Relaxed crystal structures

Cu3Cd2Zn (R-3m), relaxed in r2SCAN:
{"group": "R-3m", "cell": {"a": 5.031, "c": 12.05}, "sites": [["Zn", "3a", 0, 0, 0], ["Cu", "9d", 0.5, 0, 0.5], ["Cd", "6c", 0, 0, 0.3762]]}

CdH (Fm-3m), relaxed in r2SCAN:
{"group": "Fm-3m", "cell": {"a": 4.774}, "sites": [["Cd", "4a", 0, 0, 0], ["H", "4b", 0.5, 0.5, 0.5]]}

CdH (F-43m), relaxed in r2SCAN:
{"group": "F-43m", "cell": {"a": 4.899}, "sites": [["Cd", "4a", 0, 0, 0], ["H", "4c", 0.25, 0.25, 0.25]]}

Li2Cd3H (P-3m1), relaxed in r2SCAN:
{"group": "P-3m1", "cell": {"a": 3.044, "c": 12.3}, "sites": [["H", "1a", 0, 0, 0], ["Li", "2d", "1/3", "2/3", 0.0924], ["Cd", "2d", "2/3", "1/3", 0.2858], ["Cd", "1b", 0, 0, 0.5]]}

Li2HgCd (Fm-3m), relaxed in r2SCAN:
{"group": "Fm-3m", "cell": {"a": 6.564}, "sites": [["Cd", "4a", 0, 0, 0], ["Hg", "4b", 0.5, 0.5, 0.5], ["Li", "8c", 0.25, 0.25, 0.25]]}

Na2HgCd (Fm-3m), relaxed in r2SCAN:
{"group": "Fm-3m", "cell": {"a": 7.384}, "sites": [["Cd", "4a", 0, 0, 0], ["Hg", "4b", 0.5, 0.5, 0.5], ["Na", "8c", 0.25, 0.25, 0.25]]}

Li2HgCd (F-43m), relaxed in PBEsol:
{"group": "F-43m", "cell": {"a": 6.588}, "sites": [["Cd", "4a", 0, 0, 0], ["Hg", "4c", 0.25, 0.25, 0.25], ["Li", "4b", 0.5, 0.5, 0.5], ["Li", "4d", 0.75, 0.75, 0.75]]}

LiCd (Pm-3m), relaxed in r2SCAN:
{"group": "Pm-3m", "cell": {"a": 3.292}, "sites": [["Li", "1a", 0, 0, 0], ["Cd", "1b", 0.5, 0.5, 0.5]]}
